Relaxed structures from a DFT study of an adatom of Cl on free-standing monolayer 2H-WS2

They can include metastable forms and reference structures, such as a clean host or a free molecule. Learned potentials proposed many of the starting structures, and made any amorphous part.

A slab (ClS72W36, charge -1), relaxed in HSE06:
109
Lattice="18.9535 0 0 -9.4768 16.4142 0 0 0 19" pbc="T T F"
S 0 1.819 6.626
S 3.155 1.821 6.633
S 6.317 1.822 6.634
S 9.477 1.822 6.635
S 12.638 1.822 6.634
S 15.8 1.821 6.634
S -1.578 4.556 6.633
S 1.578 4.556 6.633
S 4.737 4.558 6.633
S 7.897 4.559 6.635
S 11.057 4.559 6.635
S 14.217 4.559 6.633
S -3.158 7.294 6.635
S 0 7.294 6.634
S 3.158 7.294 6.635
S 6.317 7.295 6.635
S 9.477 7.296 6.634
S 12.637 7.295 6.635
S -4.739 10.032 6.635
S -1.579 10.031 6.635
S 1.58 10.031 6.635
S 4.739 10.032 6.635
S 7.897 10.032 6.633
S 11.056 10.032 6.633
S -6.32 12.769 6.634
S -3.159 12.767 6.634
S 0 12.766 6.635
S 3.16 12.767 6.634
S 6.32 12.769 6.633
S 9.477 12.772 6.634
S -7.901 15.504 6.625
S -4.742 15.502 6.634
S -1.58 15.502 6.635
S 1.581 15.502 6.635
S 4.742 15.502 6.634
S 7.901 15.504 6.625
W 0 -0.001 8.194
W 6.315 -0.001 8.191
W 9.477 -0.001 8.192
W 12.639 -0.001 8.191
W -1.571 2.73 8.19
W 1.571 2.73 8.189
W 4.736 2.734 8.189
W 7.896 2.734 8.191
W 11.058 2.734 8.191
W 14.218 2.734 8.189
W -3.157 5.469 8.191
W 0 5.469 8.19
W 3.157 5.469 8.191
W 6.316 5.47 8.191
W 9.477 5.471 8.191
W 12.637 5.471 8.191
W -4.737 8.207 8.192
W -1.579 8.206 8.192
W 1.579 8.206 8.192
W 4.738 8.207 8.192
W 7.897 8.208 8.191
W 11.057 8.208 8.191
W -6.319 10.945 8.191
W -3.159 10.943 8.192
W 0 10.943 8.192
W 3.159 10.943 8.192
W 6.319 10.945 8.191
W 9.477 10.946 8.189
W -7.898 13.689 8.19
W -4.74 13.679 8.191
W -1.58 13.678 8.192
W 1.58 13.678 8.192
W 4.74 13.679 8.191
W 7.898 13.689 8.19
W -6.327 16.41 8.189
W 6.328 16.409 8.189
S 3.152 1.82 9.749
S 6.314 1.823 9.748
S 9.477 1.823 9.749
S 12.64 1.823 9.748
S 15.802 1.82 9.749
S -1.576 4.553 9.749
S 1.577 4.553 9.749
S 4.736 4.556 9.748
S 7.896 4.559 9.748
S 11.057 4.559 9.748
S 14.218 4.556 9.748
S -3.158 7.293 9.749
S 0 7.292 9.749
S 3.158 7.293 9.749
S 6.318 7.295 9.749
S 9.477 7.296 9.748
S 12.636 7.295 9.749
S -4.74 10.032 9.749
S -1.58 10.03 9.75
S 1.58 10.03 9.75
S 4.74 10.032 9.749
S 7.899 10.034 9.748
S 11.055 10.034 9.748
S -6.322 12.772 9.749
S -3.161 12.768 9.749
S 0 12.767 9.75
S 3.161 12.768 9.749
S 6.322 12.772 9.749
S 9.477 12.774 9.749
S -4.746 15.503 9.749
S -1.582 15.502 9.749
S 1.582 15.502 9.749
S 4.746 15.503 9.749
S 0 1.809 9.761
S -7.91 15.509 9.761
S 7.91 15.509 9.762
Cl 9.462 16.401 12.375

A slab (ClS72W36, charge +1, net moment 2 μB), relaxed in HSE06:
109
Lattice="18.9535 0 0 -9.4768 16.4142 0 0 0 19" pbc="T T F"
S 0 1.829 6.727
S 3.162 1.823 6.729
S 6.316 1.822 6.73
S 9.476 1.827 6.73
S 12.638 1.823 6.729
S 15.792 1.824 6.727
S -1.577 4.56 6.73
S 1.577 4.559 6.729
S 4.738 4.563 6.73
S 7.9 4.559 6.73
S 11.054 4.558 6.73
S 14.214 4.564 6.729
S -3.161 7.294 6.73
S -0.001 7.299 6.73
S 3.161 7.295 6.73
S 6.315 7.293 6.73
S 9.476 7.298 6.73
S 12.638 7.295 6.73
S -4.739 10.034 6.731
S -1.577 10.03 6.731
S 1.576 10.029 6.731
S 4.737 10.033 6.729
S 7.9 10.03 6.73
S 11.055 10.028 6.73
S -6.314 12.765 6.73
S -3.161 12.764 6.73
S -0.001 12.769 6.73
S 3.161 12.765 6.73
S 6.314 12.763 6.727
S 9.478 12.768 6.727
S -7.897 15.5 6.727
S -4.738 15.505 6.729
S -1.577 15.501 6.73
S 1.576 15.5 6.729
S 4.735 15.505 6.727
S 7.9 15.501 6.726
W 0.007 0.007 8.286
W 9.477 0.004 8.289
W 15.791 0.002 8.286
W 1.582 2.735 8.288
W 4.739 2.74 8.289
W 7.894 2.735 8.289
W 11.059 2.734 8.289
W 14.216 2.741 8.288
W 17.37 2.735 8.288
W -3.156 5.47 8.289
W 0.001 5.476 8.289
W 3.156 5.47 8.289
W 6.321 5.469 8.289
W 9.477 5.475 8.289
W 12.632 5.471 8.289
W -4.738 8.211 8.29
W -1.583 8.206 8.29
W 1.582 8.205 8.29
W 4.739 8.211 8.289
W 7.894 8.206 8.289
W 11.059 8.205 8.289
W -3.156 10.941 8.29
W 0 10.947 8.29
W 3.155 10.941 8.289
W 6.319 10.94 8.288
W 9.479 10.946 8.288
W 12.632 10.941 8.289
W -7.895 13.677 8.288
W -4.737 13.682 8.289
W -1.583 13.677 8.29
W 1.582 13.677 8.289
W 4.739 13.682 8.288
W 7.894 13.67 8.287
W -6.32 16.412 8.288
W -3.156 16.412 8.289
W 3.154 16.412 8.288
S 0 1.83 9.848
S 3.162 1.823 9.847
S 6.315 1.822 9.848
S 9.476 1.827 9.848
S 12.639 1.823 9.847
S 15.791 1.825 9.848
S -1.577 4.559 9.848
S 1.577 4.558 9.848
S 4.738 4.562 9.848
S 7.9 4.559 9.849
S 11.054 4.558 9.848
S 14.214 4.563 9.848
S -3.161 7.293 9.849
S -0.001 7.298 9.849
S 3.162 7.294 9.849
S 6.316 7.293 9.848
S 9.476 7.298 9.848
S 12.638 7.294 9.849
S -4.739 10.034 9.849
S -1.577 10.03 9.849
S 1.577 10.029 9.849
S 4.737 10.034 9.848
S 7.9 10.03 9.848
S 11.054 10.029 9.848
S -6.315 12.766 9.848
S -3.161 12.765 9.849
S -0.001 12.77 9.849
S 3.162 12.766 9.848
S 6.313 12.762 9.848
S 9.479 12.767 9.849
S -7.895 15.5 9.848
S -4.739 15.505 9.848
S -1.577 15.502 9.849
S 1.577 15.501 9.848
S 4.734 15.505 9.848
S 7.9 15.501 9.811
Cl 7.928 15.486 12.274

A slab (ClS72W36, net moment 1 μB), relaxed in HSE06:
109
Lattice="18.9535 0 0 -9.4768 16.4142 0 0 0 19" pbc="T T F"
S -0.014 1.815 6.718
S 3.146 1.815 6.716
S 6.304 1.815 6.715
S 9.462 1.815 6.715
S 12.621 1.815 6.715
S 15.779 1.815 6.716
S -1.594 4.552 6.716
S 1.565 4.552 6.716
S 4.723 4.551 6.716
S 7.883 4.551 6.715
S 11.042 4.551 6.715
S 14.202 4.551 6.716
S -3.173 7.288 6.715
S -0.014 7.287 6.717
S 3.145 7.288 6.715
S 6.303 7.287 6.715
S 9.462 7.287 6.714
S 12.621 7.287 6.715
S -4.753 10.023 6.715
S -1.594 10.023 6.715
S 1.565 10.023 6.715
S 4.724 10.023 6.715
S 7.883 10.023 6.715
S 11.042 10.023 6.715
S -6.331 12.758 6.715
S -3.173 12.758 6.715
S -0.014 12.758 6.715
S 3.144 12.758 6.715
S 6.303 12.758 6.715
S 9.462 12.759 6.716
S -7.911 15.493 6.716
S -4.753 15.494 6.717
S -1.594 15.494 6.715
S 1.565 15.494 6.715
S 4.724 15.494 6.717
S 7.882 15.493 6.716
W 1.572 2.731 8.277
W 4.726 2.726 8.274
W 7.883 2.727 8.273
W 11.041 2.727 8.273
W 14.199 2.726 8.274
W 17.353 2.731 8.277
W -0.014 5.463 8.276
W 3.144 5.465 8.274
W 6.304 5.463 8.273
W 9.462 5.463 8.273
W 12.621 5.463 8.273
W 15.78 5.465 8.274
W -1.594 8.199 8.274
W 1.565 8.199 8.274
W 4.724 8.199 8.273
W 7.883 8.199 8.273
W 11.042 8.199 8.273
W 14.2 8.199 8.273
W -3.173 10.934 8.273
W -0.014 10.934 8.273
W 3.144 10.934 8.273
W 6.303 10.934 8.273
W 9.462 10.934 8.273
W 12.621 10.934 8.273
W -4.752 13.669 8.274
W -1.594 13.67 8.273
W 1.565 13.67 8.273
W 4.724 13.669 8.274
W 7.881 13.669 8.274
W 11.044 13.669 8.274
W -6.332 16.406 8.276
W -3.172 16.406 8.274
W -0.014 16.406 8.273
W 3.144 16.406 8.274
W 6.303 16.406 8.276
W 9.462 16.398 8.277
S -0.015 1.815 9.798
S 3.151 1.814 9.835
S 6.306 1.815 9.832
S 9.462 1.816 9.831
S 12.619 1.815 9.832
S 15.774 1.814 9.835
S -1.596 4.557 9.835
S 1.567 4.557 9.835
S 4.725 4.552 9.832
S 7.883 4.551 9.831
S 11.042 4.551 9.831
S 14.2 4.551 9.832
S -3.174 7.289 9.832
S -0.014 7.288 9.833
S 3.145 7.289 9.832
S 6.304 7.287 9.831
S 9.462 7.287 9.831
S 12.621 7.287 9.831
S -4.753 10.022 9.831
S -1.594 10.023 9.832
S 1.565 10.023 9.832
S 4.724 10.022 9.831
S 7.883 10.022 9.831
S 11.042 10.022 9.831
S -6.331 12.757 9.832
S -3.173 12.758 9.832
S -0.014 12.758 9.831
S 3.144 12.758 9.832
S 6.302 12.757 9.832
S 9.462 12.757 9.832
S -7.908 15.489 9.835
S -4.751 15.493 9.832
S -1.593 15.494 9.832
S 1.565 15.494 9.832
S 4.723 15.493 9.832
S 7.879 15.489 9.835
Cl -0.032 1.801 12.286

A slab (ClS72W36, net moment 1 μB), relaxed in HSE06:
109
Lattice="18.9535 0 0 -9.4768 16.4142 0 0 0 19" pbc="T T F"
S 0 1.824 6.721
S 3.16 1.823 6.719
S 6.318 1.824 6.717
S 9.477 1.824 6.716
S 12.636 1.824 6.717
S 15.794 1.823 6.72
S -1.579 4.56 6.719
S 1.58 4.561 6.72
S 4.737 4.559 6.718
S 7.897 4.56 6.716
S 11.057 4.56 6.716
S 14.216 4.559 6.719
S -3.158 7.295 6.717
S 0 7.294 6.719
S 3.159 7.296 6.717
S 6.318 7.295 6.716
S 9.477 7.295 6.715
S 12.636 7.295 6.716
S -4.738 10.031 6.716
S -1.579 10.03 6.716
S 1.58 10.03 6.716
S 4.739 10.031 6.716
S 7.898 10.031 6.716
S 11.056 10.031 6.716
S -6.317 12.767 6.717
S -3.159 12.767 6.716
S 0 12.766 6.716
S 3.159 12.767 6.716
S 6.318 12.767 6.717
S 9.477 12.768 6.719
S -7.896 15.502 6.72
S -4.739 15.503 6.719
S -1.58 15.502 6.716
S 1.58 15.502 6.716
S 4.739 15.503 6.719
S 7.897 15.502 6.719
W 3.159 0 8.279
W 6.319 0 8.275
W 9.477 0 8.274
W 12.635 0 8.275
W 15.794 0 8.279
W 1.586 2.74 8.28
W 4.74 2.735 8.277
W 7.898 2.736 8.274
W 11.056 2.736 8.274
W 14.214 2.734 8.277
W 17.367 2.739 8.28
W -3.159 5.473 8.277
W 0 5.471 8.279
W 3.159 5.473 8.277
W 6.318 5.472 8.274
W 9.477 5.471 8.273
W 12.636 5.471 8.275
W -4.739 8.207 8.274
W -1.579 8.208 8.275
W 1.58 8.208 8.275
W 4.739 8.208 8.274
W 7.897 8.207 8.273
W 11.056 8.207 8.273
W -6.318 10.942 8.274
W -3.159 10.943 8.274
W 0 10.943 8.274
W 3.159 10.943 8.274
W 6.318 10.943 8.274
W 9.477 10.943 8.275
W -7.895 13.678 8.277
W -4.738 13.678 8.275
W -1.579 13.678 8.274
W 1.579 13.678 8.274
W 4.738 13.678 8.275
W 7.896 13.678 8.277
W 9.477 16.406 8.28
S 0 1.824 9.8
S 3.166 1.823 9.838
S 6.32 1.824 9.834
S 9.477 1.824 9.832
S 12.633 1.823 9.834
S 15.788 1.823 9.838
S -1.582 4.565 9.838
S 1.582 4.565 9.838
S 4.74 4.56 9.834
S 7.898 4.56 9.832
S 11.056 4.56 9.832
S 14.214 4.56 9.834
S -3.16 7.297 9.834
S 0 7.297 9.835
S 3.16 7.298 9.834
S 6.318 7.296 9.832
S 9.477 7.295 9.831
S 12.635 7.295 9.832
S -4.738 10.031 9.832
S -1.579 10.032 9.833
S 1.58 10.032 9.833
S 4.739 10.031 9.832
S 7.898 10.03 9.832
S 11.056 10.03 9.832
S -6.316 12.765 9.834
S -3.158 12.766 9.833
S 0 12.767 9.832
S 3.158 12.766 9.833
S 6.316 12.765 9.834
S 9.477 12.765 9.834
S -7.893 15.498 9.838
S -4.737 15.501 9.835
S -1.579 15.502 9.833
S 1.579 15.502 9.833
S 4.737 15.501 9.835
S 7.893 15.497 9.838
Cl 0.001 1.822 12.285

A slab (ClS72W36, charge -1), relaxed in HSE06:
109
Lattice="18.9535 0 0 -9.4768 16.4142 0 0 0 19" pbc="T T F"
S -0.014 1.812 6.623
S 3.14 1.813 6.632
S 6.302 1.814 6.633
S 9.462 1.814 6.634
S 12.622 1.814 6.633
S 15.785 1.813 6.633
S -1.593 4.548 6.632
S 1.564 4.548 6.632
S 4.722 4.55 6.633
S 7.882 4.551 6.634
S 11.042 4.551 6.634
S 14.202 4.55 6.633
S -3.173 7.286 6.634
S -0.014 7.286 6.634
S 3.144 7.286 6.634
S 6.303 7.287 6.634
S 9.462 7.287 6.634
S 12.622 7.287 6.634
S -4.753 10.023 6.635
S -1.594 10.022 6.635
S 1.565 10.023 6.635
S 4.724 10.024 6.634
S 7.882 10.024 6.632
S 11.042 10.024 6.633
S -6.334 12.761 6.633
S -3.174 12.758 6.634
S -0.015 12.758 6.635
S 3.145 12.758 6.634
S 6.305 12.761 6.632
S 9.463 12.763 6.632
S -7.914 15.496 6.623
S -4.756 15.494 6.633
S -1.595 15.493 6.634
S 1.566 15.493 6.634
S 4.727 15.494 6.633
S 7.886 15.496 6.624
W 1.556 2.721 8.188
W 4.721 2.725 8.189
W 7.882 2.726 8.191
W 11.043 2.726 8.191
W 14.203 2.725 8.188
W 17.369 2.721 8.188
W -0.015 5.461 8.19
W 3.143 5.461 8.19
W 6.302 5.462 8.191
W 9.462 5.463 8.191
W 12.623 5.462 8.191
W 15.782 5.461 8.191
W -1.593 8.198 8.192
W 1.565 8.198 8.192
W 4.723 8.199 8.192
W 7.883 8.2 8.191
W 11.042 8.2 8.191
W 14.201 8.199 8.192
W -3.174 10.935 8.192
W -0.015 10.934 8.192
W 3.145 10.935 8.192
W 6.304 10.937 8.19
W 9.462 10.938 8.188
W 12.62 10.937 8.191
W -4.755 13.671 8.19
W -1.595 13.67 8.192
W 1.566 13.67 8.192
W 4.725 13.671 8.19
W 7.884 13.68 8.188
W 11.041 13.681 8.188
W -6.342 16.401 8.189
W -3.176 16.405 8.191
W -0.015 16.405 8.192
W 3.147 16.405 8.191
W 6.313 16.401 8.188
W 9.463 16.407 8.191
S 3.137 1.811 9.748
S 6.299 1.815 9.748
S 9.462 1.815 9.749
S 12.626 1.815 9.748
S 15.787 1.812 9.748
S -1.591 4.544 9.748
S 1.562 4.544 9.748
S 4.721 4.548 9.748
S 14.203 4.547 9.748
S 7.882 4.55 9.749
S 11.043 4.55 9.748
S -3.172 7.284 9.749
S -0.014 7.284 9.749
S 3.144 7.285 9.749
S 6.303 7.287 9.749
S 9.462 7.288 9.748
S 12.621 7.287 9.749
S -4.754 10.024 9.749
S -1.594 10.022 9.75
S 1.565 10.022 9.75
S 4.725 10.024 9.749
S 7.884 10.027 9.748
S 11.04 10.026 9.748
S -6.337 12.764 9.749
S -3.176 12.759 9.749
S -0.014 12.758 9.75
S 3.147 12.759 9.749
S 6.308 12.764 9.748
S 9.462 12.766 9.748
S -4.76 15.495 9.749
S -1.596 15.494 9.75
S 1.567 15.494 9.749
S 4.731 15.495 9.749
S -0.014 1.801 9.76
S -7.924 15.501 9.761
S 7.896 15.501 9.76
Cl -0.005 0.008 12.377

A slab (ClS72W36, charge +1), relaxed in rev-vdW-DF2:
109
Lattice="19.0394 0 0 -9.5197 16.4886 0 0 0 19" pbc="T T F"
S 0 1.832 6.984
S 3.183 1.831 6.958
S 6.351 1.832 6.955
S 9.52 1.833 6.952
S 12.689 1.832 6.956
S 15.857 1.831 6.959
S -1.59 4.589 6.959
S 1.591 4.59 6.958
S 4.761 4.581 6.959
S 7.934 4.582 6.952
S 11.106 4.582 6.952
S 14.279 4.581 6.959
S -3.175 7.332 6.956
S 0 7.329 6.959
S 3.176 7.332 6.955
S 6.348 7.328 6.952
S 9.52 7.328 6.951
S 12.692 7.328 6.952
S -4.76 10.076 6.952
S -1.587 10.077 6.953
S 1.587 10.077 6.953
S 4.761 10.076 6.952
S 7.934 10.075 6.952
S 11.106 10.075 6.952
S -6.344 12.821 6.955
S -3.173 12.824 6.953
S 0 12.824 6.952
S 3.173 12.824 6.953
S 6.345 12.821 6.956
S 9.52 12.824 6.959
S -7.927 15.565 6.958
S -4.759 15.572 6.959
S -1.586 15.573 6.953
S 1.586 15.573 6.953
S 4.759 15.572 6.959
S 7.927 15.564 6.959
W 6.351 0 8.531
W 9.52 0.001 8.529
W 12.689 0 8.531
W 4.77 2.746 8.535
W 14.27 2.746 8.536
W 1.625 2.77 8.542
W 7.936 2.75 8.529
W 11.103 2.751 8.529
W 17.415 2.77 8.543
W -3.176 5.506 8.536
W 0.001 5.5 8.538
W 3.177 5.506 8.535
W 6.35 5.498 8.53
W 9.52 5.497 8.528
W 12.69 5.498 8.53
W -1.589 8.248 8.531
W 1.589 8.248 8.531
W 4.764 8.246 8.529
W 7.934 8.244 8.528
W 11.106 8.244 8.528
W 14.276 8.246 8.529
W -3.174 10.992 8.529
W 0 10.993 8.528
W 3.174 10.992 8.529
W 6.347 10.988 8.529
W 9.52 10.989 8.53
W 12.693 10.988 8.529
W -7.926 13.733 8.535
W -4.758 13.737 8.531
W -1.586 13.74 8.528
W 1.587 13.74 8.528
W 4.758 13.737 8.531
W 7.927 13.733 8.535
W 9.52 16.444 8.543
W -6.343 16.487 8.537
W 6.344 16.487 8.538
S 0 1.832 9.977
S 3.199 1.829 10.115
S 6.359 1.831 10.108
S 9.52 1.832 10.105
S 12.681 1.831 10.108
S 15.84 1.828 10.116
S -1.596 4.605 10.116
S 1.597 4.604 10.116
S 4.768 4.584 10.109
S 7.936 4.582 10.105
S 11.104 4.582 10.106
S 14.272 4.585 10.109
S -3.178 7.339 10.108
S 0 7.338 10.109
S 3.179 7.339 10.108
S 6.35 7.33 10.105
S 9.52 7.328 10.104
S 12.69 7.33 10.106
S -4.76 10.076 10.105
S -1.587 10.08 10.106
S 1.587 10.08 10.106
S 4.761 10.076 10.105
S 7.934 10.073 10.106
S 11.106 10.073 10.105
S -6.339 12.815 10.108
S -3.17 12.823 10.106
S 0 12.824 10.104
S 3.171 12.823 10.106
S 6.34 12.815 10.108
S 9.52 12.816 10.109
S -7.917 15.552 10.115
S -4.752 15.568 10.108
S -1.584 15.571 10.106
S 1.584 15.571 10.106
S 4.752 15.568 10.109
S 7.917 15.552 10.116
Cl 0.004 1.831 12.049

A slab (ClS72W36, net moment 1 μB), relaxed in rev-vdW-DF2:
109
Lattice="19.0394 0 0 -9.5197 16.4886 0 0 0 19" pbc="T T F"
S 0 1.836 6.711
S 3.173 1.832 6.714
S 6.346 1.832 6.713
S 9.52 1.832 6.712
S 12.693 1.832 6.713
S 15.866 1.836 6.711
S -1.587 4.581 6.714
S 1.587 4.582 6.713
S 4.76 4.58 6.712
S 7.933 4.58 6.712
S 11.106 4.58 6.712
S 14.28 4.582 6.713
S -3.173 7.329 6.713
S 0 7.329 6.713
S 3.173 7.329 6.712
S 6.346 7.328 6.712
S 9.52 7.328 6.712
S 12.693 7.329 6.712
S -4.76 10.077 6.713
S -1.587 10.077 6.713
S 1.586 10.077 6.713
S 4.758 10.076 6.712
S 7.933 10.077 6.713
S 11.108 10.076 6.713
S -6.346 12.825 6.714
S -3.173 12.825 6.713
S 0 12.825 6.713
S 3.173 12.825 6.714
S 6.344 12.823 6.711
S 9.522 12.823 6.711
S -7.93 15.572 6.711
S -4.759 15.572 6.713
S -1.587 15.573 6.713
S 1.585 15.572 6.713
S 4.757 15.572 6.711
S 7.933 15.573 6.703
W 0.005 0.004 8.286
W 3.175 -0.001 8.289
W 6.347 0.001 8.288
W 9.519 0.001 8.288
W 12.691 -0.001 8.288
W 15.861 0.004 8.285
W -1.587 2.749 8.289
W 4.76 2.748 8.288
W 7.933 2.748 8.288
W 11.106 2.748 8.288
W 1.586 2.751 8.289
W 14.28 2.751 8.288
W -3.174 5.497 8.289
W 0 5.497 8.289
W 3.174 5.497 8.288
W 6.346 5.496 8.287
W 9.52 5.496 8.287
W 12.692 5.497 8.288
W -4.76 8.245 8.288
W -1.587 8.245 8.288
W 1.587 8.245 8.288
W 4.76 8.244 8.287
W 7.933 8.245 8.287
W 11.106 8.244 8.288
W -6.346 10.992 8.289
W -3.173 10.993 8.288
W 0 10.993 8.288
W 3.173 10.992 8.288
W 6.344 10.992 8.288
W 9.522 10.992 8.288
W -7.933 13.741 8.289
W -4.759 13.741 8.289
W -1.587 13.741 8.288
W 1.586 13.741 8.289
W 4.76 13.741 8.289
W 7.933 13.735 8.286
S 7.933 15.574 9.813
S 0.001 1.836 9.865
S 3.173 1.833 9.864
S 6.347 1.833 9.864
S 9.52 1.833 9.863
S 12.693 1.832 9.864
S 15.865 1.836 9.865
S -1.587 4.582 9.864
S 1.587 4.582 9.864
S 4.76 4.581 9.863
S 7.933 4.581 9.863
S 11.106 4.581 9.863
S 14.279 4.582 9.864
S -3.173 7.329 9.864
S 0 7.329 9.864
S 3.173 7.329 9.863
S 6.347 7.328 9.863
S 9.519 7.328 9.863
S 12.693 7.329 9.863
S -4.759 10.076 9.864
S -1.587 10.077 9.864
S 1.586 10.077 9.864
S 4.759 10.075 9.864
S 7.933 10.076 9.863
S 11.107 10.075 9.864
S -6.346 12.824 9.865
S -3.173 12.824 9.864
S 0 12.825 9.864
S 3.173 12.824 9.864
S 6.344 12.822 9.865
S 9.522 12.821 9.865
S -7.929 15.572 9.865
S -4.758 15.572 9.865
S -1.586 15.573 9.864
S 1.585 15.573 9.864
S 4.756 15.572 9.865
Cl 7.934 15.573 12.297

A slab (ClS72W36, charge -1), relaxed in rev-vdW-DF2:
109
Lattice="19.0394 0 0 -9.5197 16.4886 0 0 0 19" pbc="T T F"
S -0.009 1.827 6.704
S 3.172 1.828 6.704
S 6.348 1.829 6.708
S 9.522 1.83 6.712
S 12.695 1.828 6.711
S 15.873 1.828 6.708
S -1.588 4.573 6.715
S 1.582 4.581 6.704
S 4.759 4.58 6.705
S 7.934 4.579 6.709
S 11.109 4.579 6.711
S 14.283 4.58 6.71
S -3.172 7.326 6.715
S -0.003 7.327 6.712
S 3.17 7.33 6.708
S 6.346 7.329 6.708
S 9.521 7.329 6.71
S 12.695 7.328 6.712
S -4.758 10.076 6.714
S -1.587 10.077 6.715
S 1.585 10.078 6.713
S 4.758 10.079 6.71
S 7.933 10.078 6.708
S 11.108 10.077 6.71
S -6.347 12.827 6.713
S -3.172 12.824 6.715
S 0.001 12.825 6.716
S 3.174 12.828 6.715
S 6.344 12.829 6.708
S 9.522 12.828 6.707
S -7.939 15.576 6.713
S -4.762 15.571 6.712
S -1.585 15.571 6.714
S 1.59 15.572 6.716
S 4.766 15.576 6.717
S 7.932 15.582 6.706
W 3.17 0.001 8.284
W 6.346 -0.001 8.286
W 9.521 -0.001 8.289
W 12.697 0.001 8.29
W 15.876 0.005 8.297
W 19.03 0.006 8.293
W 1.578 2.743 8.271
W 4.758 2.747 8.279
W 7.933 2.746 8.284
W 11.109 2.747 8.286
W 14.288 2.744 8.278
W 17.454 2.737 8.295
W -3.172 5.493 8.289
W -0.001 5.493 8.285
W 3.171 5.495 8.279
W 6.345 5.496 8.281
W 9.521 5.496 8.284
W 12.695 5.495 8.286
W -4.759 8.244 8.289
W -1.587 8.244 8.289
W 1.585 8.244 8.286
W 4.758 8.245 8.283
W 7.933 8.246 8.283
W 11.108 8.245 8.286
W -6.346 10.994 8.287
W -3.173 10.993 8.29
W 0 10.993 8.29
W 3.173 10.994 8.287
W 6.346 10.995 8.282
W 9.52 10.995 8.282
W -7.935 13.744 8.286
W -4.76 13.741 8.288
W -1.586 13.74 8.29
W 1.587 13.741 8.291
W 4.763 13.743 8.289
W 7.933 13.75 8.275
S -0.005 1.828 9.878
S 3.165 1.835 9.855
S 6.343 1.833 9.858
S 9.521 1.833 9.862
S 12.702 1.834 9.861
S 15.874 1.828 9.881
S -1.585 4.573 9.867
S 1.585 4.571 9.855
S 4.757 4.579 9.854
S 7.932 4.58 9.858
S 11.108 4.579 9.86
S 14.283 4.572 9.861
S -3.173 7.325 9.864
S 0 7.324 9.862
S 3.173 7.325 9.857
S 6.346 7.328 9.857
S 9.519 7.329 9.859
S 12.693 7.326 9.862
S -4.761 10.076 9.863
S -1.587 10.076 9.865
S 1.588 10.075 9.862
S 4.762 10.078 9.859
S 7.933 10.079 9.857
S 11.104 10.079 9.86
S -6.349 12.827 9.862
S -3.174 12.825 9.864
S 0.001 12.825 9.866
S 3.177 12.826 9.864
S 6.354 12.831 9.858
S 9.514 12.831 9.858
S -7.939 15.577 9.865
S -4.764 15.575 9.861
S -1.588 15.574 9.863
S 1.59 15.574 9.865
S 4.767 15.576 9.869
S 7.934 15.58 9.879
Cl 17.455 0.916 12.296
